Relaxed crystal structures

Na7Ti16O32 (I-42m), relaxed in r2SCAN:
{"group": "I-42m", "cell": {"a": 8.605, "c": 17.213}, "sites": [["Na", "2a", 0, 0, 0], ["Na", "4d", 0, 0.5, 0.25], ["Na", "8i", 0.252, 0.252, 0.1242], ["Ti", "8i", 0.1241, 0.1241, 0.3141], ["Ti", "8i", 0.1246, 0.1246, 0.8139], ["Ti", "16j", 0.1223, 0.369, 0.4385], ["O", "8i", 0.1067, 0.1067, 0.1958], ["O", "8i", 0.107, 0.107, 0.698], ["O", "8i", 0.1412, 0.1412, 0.429], ["O", "8i", 0.1446, 0.1446, 0.9292], ["O", "16j", 0.1055, 0.3932, 0.0534], ["O", "16j", 0.1426, 0.3559, 0.3222]]}

Na7Ti16O32 (Pm), relaxed in r2SCAN:
{"group": "Pm", "cell": {"a": 9.229, "b": 5.891, "c": 10.704, "beta": 90.02}, "sites": [["Na", "1b", 0.756, 0.5, 0.654], ["Na", "1a", 0.2548, 0, 0.8452], ["Na", "1b", 0.256, 0.5, 0.8493], ["Na", "2c", 0.7425, 0.2505, 0.153], ["Na", "2c", 0.243, 0.2471, 0.3478], ["Ti", "1a", 0.4183, 0, 0.1056], ["Ti", "1b", 0.4159, 0.5, 0.1037], ["Ti", "1a", 0.9107, 0, 0.4034], ["Ti", "1b", 0.9223, 0.5, 0.3923], ["Ti", "2c", 0.0795, 0.2524, 0.6041], ["Ti", "2c", 0.5816, 0.2438, 0.8954], ["Ti", "1a", 0.4431, 0, 0.6108], ["Ti", "1b", 0.4307, 0.5, 0.6126], ["Ti", "1a", 0.9295, 0, 0.8821], ["Ti", "1b", 0.935, 0.5, 0.8929], ["Ti", "2c", 0.0637, 0.2412, 0.1108], ["Ti", "2c", 0.565, 0.2568, 0.3909], ["O", "1a", 0.2101, 0, 0.1552], ["O", "1b", 0.2062, 0.5, 0.1493], ["O", "1a", 0.7061, 0, 0.3493], ["O", "1b", 0.7111, 0.5, 0.3471], ["O", "2c", 0.2906, 0.2505, 0.6487], ["O", "2c", 0.7895, 0.257, 0.8565], ["O", "1a", 0.1099, 0, 0.4803], ["O", "1b", 0.113, 0.5, 0.4759], ["O", "1a", 0.6104, 0, 0.0248], ["O", "1b", 0.6079, 0.5, 0.0212], ["O", "2c", 0.3845, 0.2482, 0.9806], ["O", "2c", 0.8881, 0.2556, 0.5192], ["O", "1a", 0.5093, 0, 0.7849], ["O", "1b", 0.5199, 0.5, 0.7823], ["O", "1a", 0.0286, 0, 0.7202], ["O", "1b", 0.0179, 0.5, 0.7203], ["O", "2c", 0.9757, 0.2438, 0.2815], ["O", "2c", 0.4761, 0.2519, 0.2199], ["O", "1a", 0.4233, 0, 0.4301], ["O", "1b", 0.4166, 0.5, 0.4303], ["O", "1a", 0.9167, 0, 0.0672], ["O", "1b", 0.9225, 0.5, 0.0727], ["O", "2c", 0.0773, 0.2488, 0.9303], ["O", "2c", 0.5762, 0.2552, 0.5703]]}

Ti2NiB2 (P4/mbm), relaxed in r2SCAN:
{"group": "P4/mbm", "cell": {"a": 5.503, "c": 3.416}, "sites": [["Ti", "4h", 0.1757, 0.6757, 0.5], ["Ni", "2a", 0, 0, 0], ["B", "4g", 0.3824, 0.8824, 0]]}

ScNi3B2 (Imma), relaxed in r2SCAN:
{"group": "Imma", "cell": {"a": 6.08, "b": 8.347, "c": 4.798}, "sites": [["Sc", "4e", 0, 0.25, 0.7435], ["Ni", "4c", 0.25, 0.25, 0.25], ["Ni", "8f", 0.292, 0, 0], ["B", "8h", 0, 0.0658, 0.1815]]}

Zr3Zn2O (P4132), relaxed in r2SCAN:
{"group": "P4_132", "cell": {"a": 7.292}, "sites": [["Zr", "12d", 0.125, 0.2076, 0.4576], ["Zn", "8c", 0.0717, 0.0717, 0.0717], ["O", "4a", 0.375, 0.375, 0.375]]}
